Relaxed structures: P-31m Ta2N(10-10) on P21/m MoTe2(001)

5 cells of Ta2N(10-10) on 6 of MoTe2(001), with [1-21-3] along [1-10]; the film is strained by +2.9% and −0.7% in the plane and −1.2% along its normal. The learned potential PET-MAD placed the film on the substrate, for up to three pairs of terminations. DFT then relaxed up to 6 Å on each side of the interface, with the rest of the substrate held and the rest of the film rigid, and the same atoms of each slab alone.

The interface (24 Mo, 45 N, 90 Ta and 48 Te atoms), relaxed in r2SCAN+rVV10:
207
Lattice="3.4973 6.3308 0 -17.4863 6.3308 0 0 0 38.4" pbc="T T F"
Te -13.11 5.041 6.554
Te -9.613 5.041 6.554
Te -6.115 5.041 6.554
Te -2.618 5.041 6.554
Te 0.879 5.041 6.554
Te -13.11 11.372 6.554
Te -4.369 1.897 7.125
Te -0.872 1.897 7.125
Te -14.861 8.228 7.125
Te -11.364 8.228 7.125
Te -7.867 8.228 7.125
Te -4.369 8.228 7.125
Mo -11.363 4.376 8.505
Mo -7.865 4.376 8.505
Mo -4.368 4.376 8.505
Mo -0.871 4.376 8.505
Mo -14.86 10.707 8.505
Mo -11.363 10.707 8.505
Mo -16.613 6.663 8.705
Mo -13.115 6.663 8.705
Mo -9.618 6.663 8.705
Mo -6.121 6.663 8.705
Mo -2.623 6.663 8.705
Mo 0.874 6.663 8.705
Te -6.119 2.803 10.054
Te -2.622 2.803 10.054
Te 0.876 2.803 10.054
Te -13.114 9.134 10.054
Te -9.616 9.134 10.054
Te -6.119 9.134 10.054
Te -14.863 5.999 10.654
Te -11.366 5.999 10.654
Te -7.869 5.999 10.654
Te -4.372 5.999 10.654
Te -0.874 5.999 10.654
Te 2.623 5.999 10.654
Te -0.954 3.343 13.601
Te -4.398 3.457 13.619
Te -14.793 9.647 13.63
Te -7.919 3.4 13.654
Te -11.35 9.614 13.703
Te -7.842 9.731 13.916
Te 0.874 6.44 14.006
Te -6.237 6.542 14.218
Te -2.657 6.575 14.193
Te -13.076 6.42 14.268
Te -16.584 6.579 14.278
Te -9.581 6.561 14.452
Mo 0.854 3.993 15.48
Mo -4.158 1.688 15.607
Mo -6.153 4.06 15.582
Mo -2.651 4.089 15.608
Mo -13.09 10.406 15.604
Mo -1.115 1.646 15.676
Mo -9.447 4.056 15.748
Mo -4.566 8.044 15.728
Mo -9.769 10.276 15.733
Mo -14.659 8.02 15.758
Mo -11.46 8.044 15.909
Mo -7.724 8.078 16.012
Te -0.794 5.648 17.035
Te 2.543 5.508 17.118
Te -4.423 5.598 17.198
Te -14.761 5.588 17.32
Te -11.393 5.53 17.412
Te -7.77 5.603 17.4
Te -2.551 8.513 17.404
Te 0.8 2.321 17.478
Te -2.667 2.37 17.704
Te -13.241 8.927 17.756
Te -9.727 8.691 17.917
Te -5.922 8.783 17.893
Ta -12.945 5.539 19.949
N -6.088 3.702 20.045
Ta -10.371 4.327 20.009
Ta -5.467 5.581 19.987
Ta -8.052 6.801 20.005
Ta -0.528 6.789 19.953
Ta -14.34 10.623 19.996
Ta 0.867 1.776 20.136
N -1.155 4.894 20.097
N -12.329 7.423 20.082
Ta -3.138 8.076 20.089
Ta -11.738 9.364 20.087
N -13.71 12.538 20.076
Ta -1.7 2.999 20.18
N -7.492 8.727 20.156
N -9.193 5.558 21.322
N -4.322 6.831 21.341
N -10.58 10.635 21.326
N -2.958 1.724 21.351
Ta -4.592 3.131 21.437
N -15.447 9.399 21.371
Ta -7.561 4.165 21.474
Ta 0.374 4.452 21.493
Ta -2.656 5.449 21.452
Ta 2.244 6.701 21.464
Ta -10.839 6.941 21.47
Ta -13.832 7.96 21.466
Ta -5.97 8.215 21.492
Ta -8.946 9.246 21.508
Ta -12.245 12.005 21.476
Ta -0.424 6.954 22.937
Ta 1.026 1.908 22.993
Ta -1.96 2.899 22.984
N -6.047 3.668 22.968
Ta -10.18 4.427 22.966
N -1.17 4.921 22.98
Ta -13.109 5.433 22.951
Ta -5.287 5.692 22.954
Ta -8.223 6.694 22.969
N -12.348 7.454 22.969
Ta -3.329 7.97 22.988
N -7.455 8.726 22.989
Ta -11.58 9.479 22.977
Ta -14.489 10.505 22.966
N -13.742 12.536 22.983
N -0.467 2.397 24.482
Ta -4.591 3.152 24.474
Ta -7.515 4.187 24.485
Ta 0.293 4.412 24.486
N -11.65 4.932 24.483
Ta -2.622 5.453 24.481
N -6.752 6.198 24.48
Ta 2.265 6.716 24.468
Ta -10.884 6.941 24.482
N -1.852 7.468 24.488
Ta -13.806 7.977 24.481
Ta -5.996 8.209 24.489
Ta -8.909 9.252 24.494
N -13.046 9.995 24.49
Ta -12.283 12.009 24.486
Ta 1.018 1.869 25.991
Ta -1.939 2.929 25.989
N -3.605 4.299 25.987
Ta -10.174 4.401 25.991
Ta -13.13 5.462 25.989
N 1.291 5.565 25.987
Ta -5.278 5.668 25.991
Ta -8.234 6.728 25.989
N -14.796 6.831 25.987
Ta -0.381 6.934 25.991
Ta -3.338 7.994 25.989
N -9.9 8.097 25.987
N -5.004 9.363 25.987
Ta -11.573 9.466 25.991
Ta -14.529 10.526 25.989
N -0.46 2.401 27.489
Ta -4.594 3.152 27.489
Ta -7.512 4.178 27.487
Ta 0.302 4.418 27.489
N -11.651 4.934 27.489
Ta -2.616 5.444 27.487
N -6.755 6.2 27.489
Ta 2.28 6.71 27.487
Ta -10.889 6.95 27.489
N -1.859 7.466 27.489
Ta -13.807 7.976 27.487
Ta -5.993 8.216 27.489
Ta -8.911 9.243 27.487
N -13.05 9.998 27.489
Ta -12.288 12.015 27.489
Ta 1.001 1.895 29.01
Ta -1.921 2.901 29.007
N -6.055 3.663 29.002
Ta -10.191 4.427 29.01
N -1.159 4.929 29.002
Ta -13.112 5.434 29.007
Ta -5.294 5.693 29.01
Ta -8.216 6.7 29.007
Ta -0.398 6.959 29.01
N -12.35 7.462 29.002
Ta -3.32 7.966 29.007
N -7.454 8.728 29.002
Ta -11.589 9.492 29.01
Ta -14.511 10.498 29.007
N -13.749 12.526 29.002
Ta -4.553 3.122 30.513
Ta -7.556 4.198 30.509
Ta 0.343 4.388 30.513
Ta -2.659 5.464 30.509
Ta 2.237 6.73 30.509
Ta -10.848 6.92 30.513
Ta -13.851 7.997 30.509
Ta -5.952 8.186 30.513
Ta -8.955 9.263 30.509
Ta -12.247 11.985 30.513
N -2.904 1.762 30.591
N -9.199 5.561 30.591
N -4.302 6.827 30.591
N -15.494 9.359 30.591
N -10.597 10.625 30.591
Ta 0.807 1.773 31.87
Ta -1.718 3.021 31.863
Ta -10.384 4.305 31.87
Ta -12.909 5.553 31.863
Ta -5.488 5.571 31.87
Ta -8.013 6.819 31.863
Ta -0.591 6.837 31.87
Ta -3.117 8.085 31.863
Ta -11.783 9.37 31.87
Ta -14.308 10.617 31.863
N -6.056 3.664 31.997
N -1.16 4.931 31.997
N -12.351 7.463 31.997
N -7.455 8.729 31.997
N -13.75 12.528 31.997

The strained slab of P-31m Ta2N(10-10) alone (45 N and 90 Ta atoms), relaxed in r2SCAN+rVV10:
135
Lattice="3.4973 6.3308 0 -17.4863 6.3308 0 0 0 25.6" pbc="T T F"
N -6.083 3.667 6.839
N -1.187 4.934 6.839
N -12.378 7.466 6.838
N -7.482 8.732 6.838
N -13.777 12.53 6.839
Ta 0.811 1.756 6.923
Ta -1.785 3.046 6.924
Ta -10.381 4.288 6.923
Ta -12.976 5.578 6.924
Ta -5.484 5.554 6.923
Ta -8.08 6.844 6.924
Ta -0.588 6.82 6.923
Ta -3.184 8.11 6.924
Ta -11.78 9.353 6.923
Ta -14.375 10.643 6.924
N -2.936 1.768 8.18
N -9.231 5.566 8.18
N -4.334 6.832 8.18
N -15.526 9.365 8.18
N -10.63 10.631 8.18
Ta -4.585 3.135 8.254
Ta -7.582 4.198 8.254
Ta 0.311 4.401 8.254
Ta -2.686 5.465 8.254
Ta 2.211 6.731 8.254
Ta -10.88 6.934 8.254
Ta -13.877 7.997 8.254
Ta -5.984 8.2 8.254
Ta -8.981 9.263 8.254
Ta -12.279 11.998 8.254
Ta 0.971 1.888 9.765
Ta -1.945 2.913 9.764
N -6.083 3.667 9.792
Ta -10.221 4.421 9.765
N -1.187 4.933 9.792
Ta -13.136 5.445 9.764
Ta -5.325 5.687 9.765
Ta -8.24 6.711 9.764
Ta -0.428 6.953 9.765
N -12.378 7.465 9.792
Ta -3.344 7.977 9.764
N -7.482 8.731 9.792
Ta -11.62 9.485 9.765
Ta -14.535 10.509 9.764
N -13.777 12.53 9.792
N -0.487 2.401 11.302
Ta -4.62 3.146 11.287
Ta -7.546 4.188 11.285
Ta 0.276 4.412 11.287
N -11.678 4.933 11.302
Ta -2.65 5.454 11.286
N -6.782 6.199 11.302
Ta 2.247 6.72 11.286
Ta -10.915 6.944 11.287
N -1.886 7.465 11.302
Ta -13.841 7.986 11.285
Ta -6.019 8.21 11.287
Ta -8.944 9.252 11.286
N -13.077 9.998 11.302
Ta -12.314 12.009 11.287
Ta 0.99 1.87 12.802
Ta -1.967 2.93 12.8
N -3.632 4.3 12.799
Ta -10.201 4.402 12.802
Ta -13.158 5.462 12.8
N 1.264 5.566 12.799
Ta -5.305 5.668 12.802
Ta -8.262 6.728 12.8
N -14.823 6.832 12.799
Ta -0.409 6.934 12.802
Ta -3.366 7.995 12.8
N -9.927 8.098 12.799
N -5.031 9.364 12.799
Ta -11.6 9.467 12.802
Ta -14.557 10.527 12.8
N -0.487 2.402 14.3
Ta -4.622 3.152 14.3
Ta -7.539 4.179 14.298
Ta 0.274 4.419 14.3
N -11.678 4.934 14.3
Ta -2.643 5.445 14.298
N -6.782 6.2 14.3
Ta 2.253 6.711 14.298
Ta -10.917 6.951 14.3
N -1.886 7.467 14.3
Ta -13.834 7.977 14.298
Ta -6.021 8.217 14.3
Ta -8.938 9.243 14.298
N -13.077 9.999 14.3
Ta -12.316 12.015 14.3
Ta 0.973 1.895 15.822
Ta -1.949 2.902 15.818
N -6.082 3.664 15.813
Ta -10.218 4.428 15.822
N -1.186 4.93 15.813
Ta -13.14 5.435 15.818
Ta -5.322 5.694 15.822
Ta -8.244 6.701 15.818
Ta -0.426 6.96 15.822
N -12.377 7.462 15.813
Ta -3.348 7.967 15.818
N -7.481 8.728 15.813
Ta -11.617 9.492 15.822
Ta -14.539 10.499 15.818
N -13.776 12.527 15.813
Ta -4.58 3.123 17.324
Ta -7.583 4.199 17.321
Ta 0.316 4.389 17.324
Ta -2.687 5.465 17.321
Ta 2.209 6.731 17.321
Ta -10.876 6.921 17.324
Ta -13.878 7.997 17.321
Ta -5.979 8.187 17.324
Ta -8.982 9.263 17.321
Ta -12.274 11.986 17.324
N -2.931 1.763 17.402
N -9.226 5.562 17.402
N -4.33 6.828 17.402
N -15.521 9.36 17.402
N -10.625 10.626 17.402
Ta 0.78 1.774 18.681
Ta -1.746 3.021 18.675
Ta -10.411 4.306 18.681
Ta -12.937 5.554 18.675
Ta -5.515 5.572 18.681
Ta -8.041 6.82 18.675
Ta -0.619 6.838 18.681
Ta -3.145 8.086 18.675
Ta -11.81 9.37 18.681
Ta -14.336 10.618 18.675
N -6.084 3.665 18.808
N -1.188 4.931 18.808
N -12.379 7.464 18.808
N -7.483 8.73 18.808
N -13.778 12.528 18.808

The interface (24 Mo, 45 N, 90 Ta and 48 Te atoms), relaxed in r2SCAN+rVV10:
207
Lattice="3.4973 6.3308 0 -17.4863 6.3308 0 0 0 38.4" pbc="T T F"
Te -7.869 3.628 6.539
Te -4.371 3.628 6.539
Te -0.874 3.628 6.539
Te -14.863 9.959 6.539
Te -11.366 9.959 6.539
Te -7.869 9.959 6.539
Te -16.612 6.771 7.111
Te -13.115 6.771 7.111
Te -9.618 6.771 7.111
Te -6.12 6.771 7.111
Te -2.623 6.771 7.111
Te 0.874 6.771 7.111
Mo -9.616 4.297 8.487
Mo -6.119 4.297 8.487
Mo -2.622 4.297 8.487
Mo 0.876 4.297 8.487
Mo -13.114 10.628 8.487
Mo -9.616 10.628 8.487
Mo -4.374 2.01 8.691
Mo -0.877 2.01 8.691
Mo -14.866 8.34 8.691
Mo -11.368 8.34 8.691
Mo -7.871 8.34 8.691
Mo -4.374 8.34 8.691
Te -14.87 5.863 10.038
Te -11.373 5.863 10.038
Te -7.876 5.863 10.038
Te -4.378 5.863 10.038
Te -0.881 5.863 10.038
Te 2.616 5.863 10.038
Te -6.12 2.672 10.64
Te -2.623 2.672 10.64
Te 0.874 2.672 10.64
Te -13.115 9.003 10.64
Te -9.617 9.003 10.64
Te -6.12 9.003 10.64
Te -16.66 6.411 13.643
Te -6.072 6.4 13.575
Te -9.577 6.333 13.651
Te -13.037 6.422 13.657
Te 0.9 6.408 13.669
Te -2.604 6.332 13.824
Te -11.354 9.684 14.051
Te -7.718 3.271 14.171
Te -0.901 3.288 14.221
Te -7.835 9.579 14.19
Te -4.378 3.213 14.301
Te -14.861 9.515 14.297
Mo -14.861 5.789 15.541
Mo -11.32 5.721 15.646
Mo -7.765 5.723 15.579
Mo -4.524 5.693 15.63
Mo 2.621 5.687 15.622
Mo -9.795 8.107 15.644
Mo -5.903 8.089 15.645
Mo -0.694 5.75 15.671
Mo -12.848 8.133 15.717
Mo 0.686 1.729 15.753
Mo -2.646 1.698 15.851
Mo -2.623 8.007 15.908
Te -9.664 10.474 17.083
Te -9.533 4.19 17.193
Te -13.03 10.613 17.177
Te 0.788 4.136 17.273
Te -6.147 4.173 17.314
Te -2.623 4.235 17.281
Te -7.84 7.605 17.391
Te -14.772 7.473 17.541
Te -4.475 7.295 17.706
Te -0.827 0.92 17.752
Te -11.277 7.42 17.764
Te -0.838 7.295 17.878
Ta -1.279 4.514 19.91
Ta -8.797 4.472 20.021
Ta -3.854 5.742 20.037
Ta -10.222 9.59 19.954
Ta -13.873 12.073 20.026
N -1.884 2.619 20.072
Ta -6.192 3.278 20.061
N -13.119 5.157 20.095
N -8.188 6.352 20.075
Ta 1.025 7.019 20.1
N -3.234 7.696 20.144
Ta -15.118 8.268 20.133
Ta -7.626 8.316 20.108
N -14.53 10.17 20.096
Ta -12.558 7.054 20.169
N -0.171 5.76 21.328
N -5.026 4.525 21.351
N -16.28 6.987 21.387
N -11.298 8.319 21.357
N -6.446 9.552 21.368
Ta -0.399 2.106 21.478
Ta -3.379 3.128 21.456
Ta 1.489 4.38 21.486
Ta -11.608 4.606 21.458
Ta -14.623 5.593 21.509
Ta -6.688 5.904 21.482
Ta -9.669 6.921 21.462
Ta -1.796 7.15 21.505
Ta -4.775 8.184 21.481
Ta -13 9.668 21.481
N -1.892 2.611 22.974
Ta -6.007 3.374 22.987
Ta -8.966 4.36 22.97
Ta -1.136 4.634 22.952
N -13.083 5.13 22.992
Ta -4.052 5.646 22.978
N -8.202 6.386 22.985
Ta 0.829 6.919 22.988
Ta -12.296 7.151 22.992
N -3.288 7.676 22.997
Ta -15.269 8.147 22.999
Ta -7.421 8.416 23.003
Ta -10.332 9.428 22.952
N -14.494 10.18 22.994
Ta -13.747 12.212 22.981
Ta -0.442 2.083 24.494
Ta -3.362 3.12 24.486
N -7.493 3.86 24.49
Ta 1.531 4.381 24.494
Ta -11.623 4.606 24.492
N -2.59 5.129 24.494
Ta -14.539 5.646 24.498
Ta -6.734 5.872 24.498
N 2.297 6.396 24.5
Ta -9.653 6.908 24.49
Ta -1.836 7.139 24.505
N -13.78 7.66 24.495
Ta -4.756 8.183 24.493
N -8.897 8.921 24.5
Ta -13.014 9.671 24.482
N -4.341 1.961 25.998
N 0.555 3.227 25.998
Ta -6.014 3.33 26.002
Ta -8.97 4.39 26
Ta -1.117 4.596 26.002
Ta -4.074 5.656 26
N -10.636 5.76 25.998
Ta 0.822 6.923 26
N -5.74 7.026 25.998
Ta -12.309 7.128 26.002
Ta -15.265 8.189 26
Ta -7.412 8.395 26.002
Ta -10.369 9.455 26
N -12.035 10.824 25.998
Ta -13.707 12.193 26.002
Ta -0.434 2.08 27.5
Ta -3.352 3.107 27.498
N -7.491 3.862 27.5
Ta 1.544 4.373 27.498
Ta -11.625 4.613 27.5
N -2.595 5.128 27.5
Ta -14.543 5.639 27.498
Ta -6.729 5.879 27.5
N 2.302 6.394 27.5
Ta -9.647 6.905 27.498
Ta -1.833 7.145 27.5
N -13.786 7.661 27.5
Ta -4.751 8.171 27.498
N -8.89 8.927 27.5
Ta -13.024 9.677 27.5
N -1.895 2.592 29.013
Ta -6.03 3.356 29.021
Ta -8.952 4.363 29.018
Ta -1.134 4.622 29.021
N -13.086 5.124 29.013
Ta -4.056 5.629 29.018
N -8.19 6.39 29.013
Ta 0.84 6.895 29.018
Ta -12.325 7.154 29.021
N -3.294 7.656 29.013
Ta -15.247 8.161 29.018
Ta -7.429 8.42 29.021
Ta -10.351 9.427 29.018
N -14.485 10.189 29.013
Ta -13.724 12.219 29.021
Ta -0.393 2.05 30.524
Ta -3.395 3.127 30.52
Ta 1.501 4.393 30.52
Ta -11.584 4.583 30.524
Ta -14.586 5.659 30.52
Ta -6.688 5.849 30.524
Ta -9.69 6.925 30.52
Ta -1.792 7.115 30.524
Ta -4.794 8.191 30.52
Ta -12.983 9.647 30.524
N -5.038 4.489 30.602
N -0.142 5.756 30.602
N -16.23 7.022 30.602
N -11.333 8.288 30.602
N -6.437 9.554 30.602
Ta -6.224 3.234 31.881
Ta -8.749 4.482 31.874
Ta -1.327 4.5 31.881
Ta -3.853 5.748 31.874
Ta -12.519 7.032 31.881
Ta 1.043 7.014 31.874
Ta -15.044 8.28 31.874
Ta -7.622 8.298 31.881
Ta -10.148 9.546 31.874
Ta -13.918 12.097 31.881
N -1.896 2.593 32.008
N -13.087 5.126 32.008
N -8.191 6.392 32.008
N -3.295 7.658 32.008
N -14.486 10.19 32.008
